Relaxed structures from a DFT study of a Ge dangling bond (backed by two Si and one Ge) near the interface of SiO2 on relaxed Si0.5Ge0.5(001)

They can include metastable forms and reference structures, such as a clean host or a free molecule. Learned potentials proposed many of the starting structures, and made any amorphous part.

A periodic cell (Ge94H7O144Si178, charge +1), relaxed in HSE06:
423
Lattice="11.1006 11.1006 0 -11.1006 11.1006 0 0.0499 0.6202 30.3851" pbc="T T T"
O -0.665 5.556 0.146
O -0.665 16.652 0.144
O -0.148 0.355 0.349
O -5.726 9.18 0.426
O 5.377 9.18 0.425
O -0.145 11.455 0.351
Ge 1.686 7.32 0.501
O -7.554 10.956 0.469
O 3.548 10.955 0.471
Ge -4.452 12.255 0.53
Ge 6.649 12.257 0.531
Ge 1.685 18.419 0.501
Si 4.698 4.789 0.725
Si 4.699 15.89 0.727
Si 0.962 1.467 0.794
Si -4.478 6.301 0.766
Si -1.171 10.271 0.825
Si 9.927 10.27 0.823
Si 0.966 12.568 0.798
Si -4.479 17.4 0.765
Si -1.576 4.459 0.918
Si -1.576 15.557 0.919
Si -5.246 8.302 1.726
Si 5.855 8.302 1.726
Si -8.389 11.428 1.829
Si 2.714 11.427 1.832
Si 2.853 5.74 1.896
Ge 0.105 8.561 1.941
Ge -5.471 14.027 1.922
Ge 5.631 14.028 1.924
Si 2.854 16.841 1.897
Ge 0.104 19.662 1.94
Ge -0.118 3.039 2.104
Si -2.865 11.266 2.06
Si 8.236 11.266 2.06
Ge -0.118 14.139 2.106
Si -2.896 5.653 2.341
Si -2.897 16.753 2.34
Ge -6.872 7.194 3.238
Ge 4.229 7.193 3.237
Si 1.458 4.376 3.312
Si -4.111 9.738 3.305
Si 6.99 9.738 3.306
Si -9.565 9.898 3.3
Si 1.537 9.897 3.302
Ge -6.979 12.7 3.298
Ge 4.124 12.7 3.3
Si 1.459 15.477 3.313
Ge -1.369 7.182 3.369
Ge -1.369 18.284 3.368
Ge -1.501 1.583 3.462
Ge -1.501 12.683 3.463
Si -4.16 15.265 3.548
Si 6.941 15.265 3.55
Ge -5.563 11.182 4.639
Ge 5.54 11.182 4.642
Si 2.786 2.998 4.72
Ge 0.039 5.714 4.723
Ge 5.516 5.685 4.73
Si -8.244 8.54 4.707
Si 2.857 8.538 4.709
Ge -11.056 11.231 4.692
Ge 0.044 11.23 4.693
Si 2.787 14.099 4.721
Ge 0.039 16.816 4.722
Ge 5.517 16.786 4.731
Si -2.731 8.528 4.782
Si 8.37 8.529 4.782
Si -2.773 2.923 4.932
Si -2.774 14.024 4.931
Ge 1.436 1.562 6.099
Si 4.116 4.347 6.137
Ge -4.104 7.074 6.112
Ge 1.468 7.125 6.098
Si -6.937 9.889 6.115
Si -1.367 9.895 6.13
Si 4.164 9.889 6.116
Si 9.734 9.897 6.129
Ge 1.437 12.662 6.099
Si 4.117 15.448 6.138
Ge -4.105 18.174 6.111
Ge 1.468 18.227 6.096
Si -1.365 4.352 6.159
Ge -4.165 12.555 6.155
Ge 6.937 12.556 6.157
Si -1.366 15.454 6.156
Ge 0.043 2.97 7.517
Si -2.749 5.688 7.527
Si 2.775 5.698 7.521
Ge -5.518 8.526 7.487
Ge 0.038 8.525 7.51
Ge 5.584 8.525 7.488
Si -8.303 11.244 7.498
Si -2.744 11.21 7.529
Si 2.798 11.244 7.499
Si 8.359 11.211 7.532
Ge -5.555 14.056 7.497
Ge 0.041 14.073 7.513
Ge 5.549 14.058 7.498
Si -2.749 16.789 7.525
Si 2.776 16.802 7.52
Ge 0.04 19.629 7.508
Si -4.11 4.307 8.888
Si 1.435 4.332 8.907
Ge -1.397 7.111 8.903
Ge 4.156 7.115 8.877
Si -9.649 9.885 8.903
Si -4.109 9.864 8.897
Si 1.452 9.882 8.9
Si 6.992 9.866 8.897
Ge -6.962 12.659 8.907
Ge -1.386 12.651 8.889
Ge 4.142 12.658 8.905
Ge 9.713 12.652 8.896
Si -4.112 15.407 8.885
Si 1.436 15.432 8.902
Ge -1.397 18.215 8.899
Ge 4.159 18.215 8.879
Ge 0.006 5.669 10.285
Si -2.778 8.514 10.283
Si 2.804 8.511 10.287
Si 8.327 8.518 10.283
Ge -5.51 11.247 10.28
Ge 0.038 11.243 10.292
Ge 5.594 11.25 10.282
Si -8.307 14.081 10.291
Si -2.744 14.056 10.271
Si 2.797 14.085 10.286
Si 8.36 14.062 10.279
Ge -5.535 16.784 10.258
Ge 0.009 16.774 10.278
Ge 5.568 16.788 10.261
Si 2.808 19.616 10.285
Ge 0.046 22.349 10.3
Si -1.409 9.871 11.634
Si 4.177 9.881 11.647
Si -1.417 20.983 11.637
Si -1.401 4.309 11.681
Ge -4.133 7.097 11.675
Ge 1.441 7.066 11.663
Si -6.923 9.882 11.653
Ge -9.648 12.692 11.707
Ge -4.088 12.67 11.688
Ge 1.461 12.678 11.688
Ge 7.011 12.676 11.69
Si -6.95 15.449 11.661
Si -1.4 15.407 11.663
Si 4.157 15.441 11.66
Ge -4.142 18.206 11.668
Ge 1.446 18.166 11.659
Si -2.779 5.666 13.036
Ge -0.029 8.474 12.987
Si -8.241 11.263 13.031
Si 2.858 11.255 13.029
Ge -5.506 14.135 13.049
Si -2.779 16.76 13.019
Ge -0.008 19.595 12.978
Ge 0.028 3.005 13.118
Si 2.776 5.642 13.085
Ge -5.564 8.506 13.077
Ge 5.534 8.509 13.08
Si -2.729 11.224 13.052
Si 8.379 11.245 13.06
Ge 0.03 14.098 13.088
Ge 5.605 14.148 13.056
Si 2.789 16.749 13.08
Si 1.404 9.872 14.256
Si 1.405 20.991 14.27
Ge -1.387 7.001 14.415
Si -4.067 9.83 14.41
Si 7.027 9.851 14.4
Ge -1.357 12.643 14.448
Ge -6.839 12.681 14.436
Ge 4.265 12.676 14.418
Ge -1.417 18.132 14.384
Ge 4.061 7.103 14.464
Ge 9.704 12.681 14.482
Si 1.474 15.384 14.531
Si 6.944 15.543 14.509
Si -4.174 15.565 14.489
Ge 4.076 18.197 14.473
Si 1.453 4.319 14.566
Si 2.61 8.526 15.738
Si 2.63 19.638 15.732
Si -2.719 8.453 15.772
Ge -5.377 11.229 15.808
Ge 0.104 11.191 15.766
Ge 5.718 11.241 15.81
Si -2.814 14.062 15.751
Si 8.318 14.136 15.817
Si -2.721 19.582 15.769
Ge 0.098 22.323 15.766
Si -8.271 13.973 15.896
Si 2.842 13.96 15.891
Ge 0.118 16.884 15.92
Ge 0.045 5.733 15.971
Ge 5.502 5.846 15.958
Ge 5.52 16.939 15.96
Ge -7.345 10.269 16.874
Ge 3.754 10.256 16.863
Si -0.913 20.528 16.95
Si -0.917 9.403 16.951
Si 2.022 11.948 16.967
Si -9.079 11.959 16.975
Si 0.816 7.751 17.099
Ge -1.499 15.525 17.124
Si 0.837 18.894 17.104
Si 6.932 7.342 17.247
Si -3.977 12.648 17.18
Si 7.125 12.667 17.163
Si -6.885 15.365 17.249
Si 4.222 15.363 17.239
Ge -1.279 4.151 17.34
Si -4.148 7.312 17.271
H -0.291 3.075 17.811
O 8.345 12.036 18.091
O -2.729 12.063 18.099
O -3.456 6.191 18.212
O -3.445 17.313 18.183
O -4.723 8.449 18.316
O 6.372 8.455 18.316
H -7.159 9.878 18.333
H 3.935 9.882 18.328
O 3.251 16.169 18.337
O 3.277 5.075 18.366
Si -5.619 13.74 18.412
Si 5.478 13.735 18.411
O -1.312 9.863 18.485
O -1.317 20.958 18.489
O -9.275 11.853 18.631
O 1.816 11.851 18.623
O 1.032 7.661 18.746
O 1.041 18.757 18.748
O -6.786 12.663 18.817
O 4.302 12.661 18.808
Si -2.307 5.453 19.069
Si -2.335 16.615 19.115
Si -2.194 11.007 19.206
Si 8.899 11.007 19.206
O 0.869 5.197 19.512
O 0.846 16.28 19.481
O 2.22 3.012 19.617
Si 2.35 4.591 19.609
O -1.279 6.594 19.608
Si -8.222 12.659 19.563
Si 2.87 12.654 19.556
O 2.202 14.107 19.611
Si 2.341 15.685 19.588
O -1.272 17.715 19.622
Si 0.319 6.686 19.825
Si -4.558 9.091 19.795
Si 6.54 9.091 19.8
O -3.524 10.327 19.831
O 7.583 10.314 19.85
O -4.929 14.217 19.797
O 6.146 14.209 19.806
Si 0.335 17.779 19.825
O -6.004 9.618 20.324
O 5.095 9.615 20.328
O -1.263 11.766 20.308
O 9.833 11.766 20.305
O -3.018 4.766 20.358
O -3.022 15.884 20.37
O -4.046 7.978 20.868
O 7.048 7.958 20.857
Si -4.458 15.301 20.876
Si 6.649 15.306 20.862
O -5.574 16.461 20.93
O 5.525 16.465 20.916
O 2.95 5.013 21.035
O -7.95 12.141 21.05
O 3.137 12.136 21.044
O 2.939 16.13 21.005
O 3.883 7.422 21.099
O 3.883 18.528 21.099
O 0.659 7.125 21.333
O 0.676 18.198 21.334
Si 4.158 5.906 21.581
Si -6.794 8.916 21.562
Si 4.306 8.909 21.565
Si 4.158 17.007 21.564
Si -0.699 11.398 21.792
Si 10.404 11.405 21.786
O -8.091 9.743 22.018
O 3.014 9.74 22.025
O -1.191 9.884 22.013
O -10.196 11.428 22.033
O 0.901 11.411 22.041
O -1.173 20.985 22.009
Si -8.601 11.27 22.234
Si 2.498 11.265 22.235
O -4.281 14.551 22.275
O 6.811 14.565 22.272
Si -4.284 7.967 22.474
Si 6.821 7.957 22.467
O -5.695 8.734 22.757
O 5.41 8.72 22.755
Si 0.51 6.885 22.921
O -1.365 12.374 22.877
O 9.73 12.37 22.875
Si 0.516 17.975 22.926
O -4.296 6.46 23.033
O -4.278 17.552 23.028
O 4.156 5.796 23.189
O 7.992 8.697 23.238
O 4.142 16.88 23.172
O -0.115 5.443 23.274
O -3.115 8.696 23.262
O -0.116 16.536 23.28
Si -1.573 20.2 23.348
Si -1.579 9.1 23.358
O -0.522 19.022 23.542
O -0.523 7.928 23.557
O 1.928 7.055 23.659
O -8.06 11.75 23.677
O 3.041 11.751 23.675
O 1.928 18.152 23.667
Si -4.602 14.139 23.802
Si 6.493 14.15 23.795
O -5.995 13.35 23.917
O 5.107 13.348 23.915
O -1.34 3.456 24.222
Si -1.879 13.061 24.239
Si 9.223 13.064 24.237
O -1.371 14.564 24.216
O -3.488 13.085 24.289
O 7.616 13.106 24.287
Si 3.174 6.327 24.367
Si 3.181 17.419 24.361
Si -1.033 4.983 24.523
Si -3.985 5.915 24.53
Si -1.037 16.082 24.53
Si -3.981 17.015 24.532
O -1.528 21.096 24.65
O -2.387 5.842 24.673
O -1.526 10.011 24.65
Si -7.103 12.514 24.74
Si 4 12.513 24.738
O -4.587 15.516 24.67
O 6.496 15.522 24.67
O -2.382 16.957 24.689
O 2.732 5.063 25.246
O 2.739 16.16 25.248
O 3.923 7.4 25.303
O 3.938 18.492 25.288
O -8.008 13.588 25.519
O 3.093 13.584 25.521
O -4.595 6.971 25.601
O 9.75 12.345 25.584
O -1.34 12.355 25.588
O -4.607 18.07 25.592
O -6.434 11.525 25.846
O 4.668 11.524 25.845
O -0.241 5.124 25.913
Si -0.974 10.815 25.892
Si 10.121 10.807 25.889
O -0.24 16.205 25.917
O 0.63 10.636 26.024
O 0.625 21.733 26.022
Si 3.143 3.9 26.276
Si -5.931 7.571 26.322
Si 5.165 7.574 26.324
Si 3.146 14.997 26.278
O -5.87 9.129 26.76
O 5.236 9.131 26.762
O -6.522 15.28 26.956
O 4.58 15.272 26.962
Si -6.623 10.523 27.12
Si 4.481 10.525 27.12
O -1.652 10.23 27.239
O 9.444 10.223 27.237
O -8.214 10.293 27.308
O 2.89 10.291 27.31
Si -9.687 10.905 27.413
Si 1.418 10.904 27.416
O 2.123 3.859 27.498
Si -0.507 5.04 27.494
O 2.122 14.959 27.498
Si -0.506 16.134 27.5
O 4.951 6.689 27.66
O -9.759 12.482 27.682
O 1.348 12.481 27.689
O 4.946 17.787 27.656
O -2.007 5.55 27.84
O -2.007 16.644 27.841
O -0.317 3.515 28.047
O -0.315 14.612 28.059
Si -5.96 16.246 28.117
Si 5.141 16.245 28.118
O 0.561 6.036 28.205
O 0.56 17.136 28.204
Si 1.152 2.856 28.276
Si 1.157 13.955 28.283
O -4.413 15.808 28.276
O 6.688 15.81 28.277
O -6.102 11.126 28.548
O 5.001 11.129 28.549
Si -0.956 9.689 28.593
O 0.604 10.159 28.597
Si -0.959 20.787 28.592
O 0.6 21.261 28.596
O -0.9 8.095 28.753
O -0.901 19.194 28.755
Si -3.139 5.395 28.979
Si -3.139 16.492 28.98
Si 0.158 7.041 29.409
Si 0.158 18.14 29.409
O 4.399 4.991 29.546
O 4.4 16.092 29.548
O -3.667 6.788 29.66
H -3.679 13.398 29.68
H 7.423 13.4 29.682
O -3.667 17.887 29.659
O 1.555 2.826 29.832
O -1.777 10.312 29.829
O 9.321 10.311 29.828
O 1.563 13.926 29.837
O -2.526 4.443 30.156
Si -6.049 11.25 30.187
Si 5.053 11.252 30.188
O -2.528 15.54 30.158
H 2.768 8.938 30.365
H 2.767 20.038 30.364

A periodic cell (Ge94H7O144Si178, net moment 1 μB), relaxed in HSE06:
423
Lattice="11.1006 11.1006 0 -11.1006 11.1006 0 0.0499 0.6202 30.3851" pbc="T T T"
O -0.667 5.553 0.143
O -0.667 16.656 0.144
O -0.146 0.357 0.345
O -0.147 11.456 0.347
O -5.725 9.181 0.424
O 5.376 9.18 0.423
Ge 1.686 7.319 0.503
O -7.553 10.958 0.465
O 3.547 10.956 0.467
Ge -4.451 12.257 0.531
Ge 6.648 12.257 0.531
Ge 1.686 18.42 0.503
Si 4.7 4.791 0.725
Si 4.699 15.892 0.726
Si 0.965 1.469 0.794
Si -4.478 6.302 0.766
Si -1.171 10.272 0.825
Si 9.93 10.273 0.821
Si 0.964 12.568 0.794
Si -4.478 17.402 0.766
Si -1.577 4.457 0.919
Si -1.576 15.559 0.919
Si -5.247 8.304 1.727
Si 5.854 8.303 1.726
Si -8.387 11.429 1.827
Si 2.713 11.428 1.829
Si 2.855 5.741 1.897
Ge 0.104 8.562 1.942
Ge -5.471 14.029 1.924
Ge 5.629 14.029 1.924
Si 2.855 16.841 1.898
Ge 0.103 19.664 1.941
Ge -0.118 3.039 2.105
Si -2.864 11.267 2.061
Si 8.237 11.266 2.058
Ge -0.117 14.14 2.105
Si -2.897 5.653 2.341
Si -2.897 16.754 2.341
Ge -6.871 7.194 3.239
Ge 4.23 7.194 3.239
Si 1.458 4.378 3.313
Si -4.111 9.739 3.306
Si 6.99 9.739 3.305
Si -9.564 9.899 3.301
Si 1.537 9.899 3.302
Ge -6.979 12.7 3.299
Ge 4.122 12.7 3.3
Si 1.458 15.478 3.314
Ge -1.369 7.183 3.37
Ge -1.369 18.284 3.37
Ge -1.501 1.583 3.463
Ge -1.5 12.684 3.463
Si -4.16 15.266 3.55
Si 6.94 15.266 3.549
Ge -5.562 11.183 4.642
Ge 5.539 11.183 4.641
Si 2.785 2.999 4.722
Ge 0.039 5.716 4.724
Ge 5.517 5.686 4.734
Si -8.245 8.54 4.708
Si 2.856 8.54 4.709
Ge -11.056 11.231 4.694
Ge 0.045 11.231 4.695
Si 2.786 14.099 4.722
Ge 0.039 16.817 4.724
Ge 5.517 16.786 4.734
Si -2.732 8.529 4.784
Si 8.369 8.53 4.783
Si -2.774 2.924 4.931
Si -2.774 14.025 4.932
Ge 1.435 1.564 6.101
Si 4.116 4.348 6.139
Ge -4.105 7.074 6.115
Ge 1.467 7.127 6.1
Si -6.938 9.89 6.116
Si -1.367 9.896 6.132
Si 4.163 9.89 6.116
Si 9.733 9.896 6.131
Ge 1.436 12.664 6.102
Si 4.116 15.448 6.14
Ge -4.105 18.176 6.115
Ge 1.467 18.228 6.099
Si -1.367 4.353 6.158
Ge -4.165 12.557 6.158
Ge 6.935 12.556 6.158
Si -1.366 15.454 6.159
Ge 0.039 2.973 7.516
Si -2.749 5.688 7.529
Si 2.775 5.7 7.523
Ge -5.519 8.527 7.489
Ge 0.039 8.527 7.514
Ge 5.582 8.527 7.49
Si -8.303 11.245 7.5
Si -2.743 11.212 7.533
Si 2.798 11.244 7.501
Si 8.357 11.212 7.533
Ge -5.554 14.058 7.501
Ge 0.04 14.073 7.518
Ge 5.547 14.058 7.502
Si -2.749 16.789 7.529
Si 2.775 16.801 7.523
Ge 0.038 19.628 7.513
Si -4.111 4.307 8.891
Si 1.433 4.332 8.906
Ge -1.397 7.111 8.906
Ge 4.157 7.115 8.882
Si -9.651 9.886 8.904
Si -4.11 9.866 8.899
Si 1.451 9.886 8.905
Si 6.991 9.866 8.899
Ge -6.963 12.658 8.91
Ge -1.387 12.653 8.896
Ge 4.139 12.658 8.911
Ge 9.712 12.654 8.895
Si -4.111 15.409 8.89
Si 1.434 15.433 8.907
Ge -1.397 18.213 8.906
Ge 4.157 18.215 8.881
Si 2.79 2.983 10.29
Ge 0.007 5.67 10.288
Si -2.778 8.517 10.285
Si 2.804 8.513 10.289
Si 8.323 8.517 10.286
Ge -5.509 11.249 10.284
Ge 0.041 11.248 10.299
Ge 5.593 11.249 10.286
Si -2.742 14.06 10.28
Si 2.793 14.084 10.292
Si 8.358 14.059 10.282
Ge -5.534 16.787 10.263
Ge 0.008 16.771 10.288
Ge 5.567 16.788 10.263
Si 2.804 19.614 10.288
Ge 0.04 22.351 10.298
Si -1.413 9.877 11.636
Si -1.414 20.981 11.635
Si -1.402 4.308 11.682
Ge -4.136 7.1 11.676
Ge 1.442 7.068 11.667
Si -6.924 9.882 11.653
Si 4.177 9.88 11.654
Ge -9.649 12.69 11.704
Ge -4.091 12.674 11.693
Ge 1.452 12.689 11.703
Ge 7.011 12.672 11.697
Si -6.951 15.445 11.659
Si -1.401 15.408 11.681
Si 4.153 15.444 11.662
Ge -4.135 18.2 11.677
Ge 1.443 18.169 11.665
Si -2.78 5.667 13.035
Ge -0.029 8.48 12.986
Si -8.244 11.26 13.031
Si 2.856 11.259 13.032
Si -2.778 16.766 13.036
Ge -0.026 19.585 12.982
Ge 0.028 3.001 13.117
Si 2.78 5.642 13.085
Ge -5.565 8.507 13.081
Ge 5.536 8.506 13.082
Si -2.723 11.235 13.058
Si 8.378 11.234 13.063
Ge -5.502 14.148 13.051
Ge 0.029 14.102 13.115
Ge 5.6 14.147 13.056
Si 2.782 16.744 13.084
Si 1.399 9.879 14.261
Si 1.4 20.982 14.261
Ge -1.388 7.005 14.412
Si -4.068 9.839 14.407
Si 7.033 9.834 14.412
Ge -6.838 12.682 14.425
Ge 4.262 12.679 14.427
Ge -1.387 18.11 14.408
Ge 4.07 7.096 14.471
Ge -1.391 12.669 14.475
Ge 9.707 12.672 14.48
Si -4.159 15.542 14.505
Si 6.942 15.542 14.506
Ge 4.069 18.199 14.471
Si 1.456 4.316 14.562
Si 1.459 15.417 14.559
Si 2.613 8.526 15.732
Si 2.615 19.63 15.732
Si -2.718 8.459 15.769
Ge -5.379 11.239 15.806
Ge 0.094 11.208 15.761
Ge 5.719 11.235 15.808
Si -2.778 14.124 15.804
Si 8.318 14.132 15.808
Si -2.716 19.554 15.776
Ge 0.096 22.309 15.763
Si -8.268 13.969 15.891
Si 2.83 13.968 15.89
Ge 0.048 5.735 15.963
Ge 5.52 5.839 15.958
Ge 0.059 16.84 15.962
Ge 5.516 16.938 15.956
Si -0.912 9.409 16.946
Ge -7.348 10.263 16.859
Ge 3.748 10.261 16.86
Si -0.911 20.511 16.949
Si -9.08 11.954 16.965
Si 2.015 11.954 16.965
Si 0.818 7.753 17.092
Si 0.823 18.857 17.093
Si -3.968 12.663 17.161
Si 7.128 12.663 17.158
Si -6.878 15.362 17.239
Si 4.22 15.361 17.239
Ge -1.277 4.15 17.327
Si -4.146 7.31 17.263
Si 6.946 7.319 17.274
Ge -1.289 15.276 17.305
H -0.29 3.076 17.804
O -2.748 12.036 18.092
O 8.352 12.041 18.089
O -3.451 6.193 18.208
O -4.722 8.446 18.311
O 6.371 8.473 18.304
H -7.162 9.879 18.321
H 3.93 9.879 18.323
O -3.495 17.315 18.26
O 3.276 5.07 18.356
Si -5.615 13.735 18.404
Si 5.481 13.732 18.404
O 3.272 16.169 18.355
O -1.307 9.857 18.485
O -1.311 20.96 18.486
O -9.277 11.855 18.624
O 1.818 11.851 18.623
O 1.035 7.654 18.742
O 1.038 18.753 18.742
O -6.784 12.655 18.801
O 4.311 12.653 18.804
Si -2.303 5.448 19.059
Si -2.317 16.563 19.064
Si -2.196 11 19.2
Si 8.903 11.006 19.199
O 0.876 5.189 19.514
O 0.868 16.285 19.508
O 2.23 3.007 19.625
Si 2.361 4.586 19.603
O -1.274 6.585 19.607
Si -8.215 12.653 19.551
Si 2.878 12.651 19.551
O 2.221 14.105 19.619
Si 2.353 15.684 19.599
O -1.276 17.692 19.605
Si 0.324 6.678 19.819
Si -4.555 9.083 19.79
Si 6.541 9.098 19.79
O -3.514 10.31 19.843
O 7.585 10.323 19.847
O -4.957 14.211 19.805
O 6.142 14.208 19.804
Si 0.322 17.776 19.816
O -3.013 4.758 20.349
O -6 9.611 20.323
O 5.096 9.623 20.326
O -1.267 11.76 20.306
O 9.837 11.766 20.302
O -3.001 15.851 20.355
O -4.05 7.962 20.861
O 7.047 7.974 20.858
Si -4.439 15.301 20.858
Si 6.655 15.301 20.855
O -5.553 16.469 20.929
O 5.538 16.466 20.925
O 2.966 5.015 21.025
O -7.941 12.128 21.038
O 3.147 12.128 21.039
O 2.956 16.113 21.023
O 3.893 7.424 21.099
O 3.886 18.521 21.1
O 0.661 7.119 21.329
O 0.663 18.212 21.327
Si 4.176 5.906 21.571
Si -6.79 8.909 21.559
Si 4.31 8.914 21.561
Si 4.167 17.003 21.569
Si -0.696 11.4 21.785
Si 10.411 11.403 21.779
O -8.084 9.737 22.022
O 3.013 9.736 22.024
O -1.177 9.882 22.016
O -10.189 11.427 22.029
O 0.904 11.418 22.036
O -1.163 20.984 22.008
Si -8.594 11.266 22.225
Si 2.501 11.264 22.228
O -4.277 14.556 22.268
O 6.821 14.559 22.267
Si -4.28 7.959 22.466
Si 6.822 7.971 22.464
O -5.69 8.725 22.755
O 5.41 8.732 22.757
Si 0.514 6.88 22.916
O -1.365 12.37 22.876
O 9.741 12.369 22.873
Si 0.512 17.976 22.913
O -4.286 6.455 23.033
O -4.276 17.567 23.031
O 4.163 5.794 23.181
O -3.109 8.692 23.248
O 7.991 8.712 23.241
O 4.154 16.889 23.18
O -0.114 5.439 23.274
O -0.112 16.535 23.276
Si -1.57 20.2 23.345
Si -1.574 9.095 23.353
O -0.528 19.015 23.546
O -0.519 7.922 23.555
O 1.93 7.048 23.657
O -8.054 11.751 23.669
O 3.042 11.75 23.671
O 1.925 18.152 23.659
Si -4.6 14.148 23.791
Si 6.501 14.143 23.788
O 5.113 13.344 23.911
O -5.989 13.351 23.914
O -1.345 3.457 24.222
Si -1.876 13.061 24.237
Si 9.228 13.061 24.232
O -1.346 14.557 24.227
O -3.483 13.1 24.289
O 7.62 13.096 24.281
Si 3.182 6.323 24.357
Si 3.178 17.424 24.357
Si -1.032 4.982 24.523
Si -3.983 5.91 24.529
Si -1.031 16.082 24.525
Si -3.98 17.018 24.528
O -1.515 21.097 24.647
O -2.385 5.843 24.683
O -1.532 9.996 24.654
Si -7.097 12.513 24.733
Si 4.002 12.512 24.731
O -4.595 15.522 24.664
O 6.505 15.514 24.667
O -2.382 16.946 24.685
O 2.742 5.059 25.241
O 2.738 16.164 25.246
O 3.928 7.396 25.297
O 3.929 18.498 25.293
O -8.003 13.583 25.519
O 3.098 13.587 25.514
O -4.603 6.964 25.598
O -1.345 12.345 25.585
O 9.756 12.346 25.583
O -4.601 18.07 25.597
O -6.43 11.524 25.842
O 4.667 11.524 25.843
O -0.238 5.119 25.913
Si -0.979 10.807 25.889
Si 10.129 10.809 25.886
O -0.237 16.22 25.915
O 0.626 10.629 26.023
O 0.633 21.738 26.022
Si 3.149 3.897 26.272
Si -5.934 7.571 26.319
Si 5.167 7.572 26.32
Si 3.147 14.999 26.272
O -5.865 9.129 26.758
O 5.234 9.13 26.76
O -6.519 15.276 26.958
O 4.58 15.277 26.959
Si -6.617 10.525 27.116
Si 4.479 10.524 27.117
O -1.654 10.227 27.24
O 9.452 10.225 27.234
O -8.208 10.294 27.309
O 2.888 10.291 27.307
Si -9.681 10.906 27.413
Si 1.415 10.903 27.412
O 2.125 3.859 27.492
Si -0.505 5.039 27.494
O 2.124 14.957 27.493
Si -0.504 16.139 27.496
O 4.949 6.689 27.657
O -9.752 12.483 27.686
O 1.344 12.481 27.679
O 4.944 17.79 27.656
O -2.006 5.548 27.84
O -2.005 16.648 27.841
O -0.314 3.515 28.048
O -0.315 14.614 28.049
Si -5.958 16.246 28.116
Si 5.14 16.248 28.116
O 0.562 6.036 28.205
O 0.563 17.135 28.207
Si 1.157 2.858 28.277
Si 1.155 13.955 28.275
O -4.411 15.811 28.275
O 6.687 15.813 28.275
O -6.096 11.127 28.546
O 4.999 11.127 28.546
Si -0.957 9.688 28.594
O 0.603 10.161 28.596
Si -0.953 20.788 28.59
O 0.606 21.261 28.594
O -0.899 8.094 28.754
O -0.897 19.195 28.752
Si -3.138 5.395 28.979
Si -3.137 16.495 28.979
Si 0.159 7.04 29.41
Si 0.16 18.141 29.41
O 4.401 4.992 29.545
O 4.399 16.093 29.546
O -3.666 6.79 29.659
H -3.678 13.398 29.681
H 7.42 13.398 29.679
O -3.666 17.889 29.659
O 1.559 2.83 29.832
O -1.777 10.31 29.829
O 9.326 10.313 29.824
O 1.559 13.924 29.83
O -2.528 4.442 30.156
Si -6.047 11.252 30.186
Si 5.052 11.251 30.186
O -2.527 15.542 30.157
H 2.767 8.937 30.362
H 2.767 20.037 30.363
